Relaxed crystal structures

Mo2GeN (P63/mmc), relaxed in r2SCAN:
{"group": "P6_3/mmc", "cell": {"a": 2.98, "c": 13.343}, "sites": [["Mo", "4f", "1/3", "2/3", 0.597], ["Ge", "2c", "1/3", "2/3", 0.25], ["N", "2a", 0, 0, 0]]}

Mo2GeN (P-6m2), relaxed in r2SCAN:
{"group": "P-6m2", "cell": {"a": 2.954, "c": 6.734}, "sites": [["Mo", "2g", 0, 0, 0.2018], ["N", "1c", "1/3", "2/3", 0], ["Ge", "1f", "2/3", "1/3", 0.5]]}

Ti2Ge2N (P63/mmc), relaxed in r2SCAN:
{"group": "P6_3/mmc", "cell": {"a": 3.035, "c": 17.472}, "sites": [["Ti", "4f", "1/3", "2/3", 0.0666], ["Ge", "4f", "1/3", "2/3", 0.6805], ["N", "2a", 0, 0, 0]]}

Ti2Ge2N (P63/mmc), relaxed in PBEsol:
{"group": "P6_3/mmc", "cell": {"a": 3.004, "c": 17.476}, "sites": [["Ti", "4f", "1/3", "2/3", 0.066], ["Ge", "4f", "1/3", "2/3", 0.6805], ["N", "2a", 0, 0, 0]]}

V2Ge2N (P63/mmc), relaxed in r2SCAN:
{"group": "P6_3/mmc", "cell": {"a": 3.019, "c": 16.541}, "sites": [["V", "4f", "1/3", "2/3", 0.0632], ["Ge", "4f", "1/3", "2/3", 0.6769], ["N", "2a", 0, 0, 0]]}

Ti3Ge2N2 (P63/mmc), relaxed in r2SCAN:
{"group": "P6_3/mmc", "cell": {"a": 3.009, "c": 22.478}, "sites": [["Ti", "2a", 0, 0, 0], ["Ti", "4f", "1/3", "2/3", 0.1068], ["N", "4f", "1/3", "2/3", 0.5543], ["Ge", "4e", 0, 0, 0.1959]]}

Hf4Ge2N3 (P63/mmc), relaxed in r2SCAN:
{"group": "P6_3/mmc", "cell": {"a": 3.198, "c": 28.793}, "sites": [["Hf", "4f", "1/3", "2/3", 0.0468], ["Hf", "4e", 0, 0, 0.1353], ["N", "2a", 0, 0, 0], ["N", "4f", "1/3", "2/3", 0.5898], ["Ge", "4f", "1/3", "2/3", 0.2079]]}

Ti3Ge2N2 (P63/mmc), relaxed in r2SCAN:
{"group": "P6_3/mmc", "cell": {"a": 2.984, "c": 22.835}, "sites": [["Ti", "2a", 0, 0, 0], ["Ti", "4f", "1/3", "2/3", 0.1066], ["N", "4f", "1/3", "2/3", 0.5531], ["Ge", "4f", "1/3", "2/3", 0.6966]]}

Ti4Ge2N3 (R-3m), relaxed in r2SCAN:
{"group": "R-3m", "cell": {"a": 3.019, "c": 40.791}, "sites": [["Ti", "6c", 0, 0, 0.3637], ["Ti", "6c", 0, 0, 0.0878], ["N", "3a", 0, 0, 0], ["N", "6c", 0, 0, 0.2736], ["Ge", "6c", 0, 0, 0.4702]]}

Ti4Ge2N3 (Cmce), relaxed in r2SCAN:
{"group": "Cmce", "cell": {"a": 3.013, "b": 5.184, "c": 27.528}, "sites": [["Ti", "8f", 0, 0.3327, 0.0454], ["Ti", "8f", 0, 0.0026, 0.1306], ["N", "4a", 0, 0, 0], ["N", "8f", 0, 0.6665, 0.0893], ["Ge", "8f", 0, 0.3164, 0.2077]]}
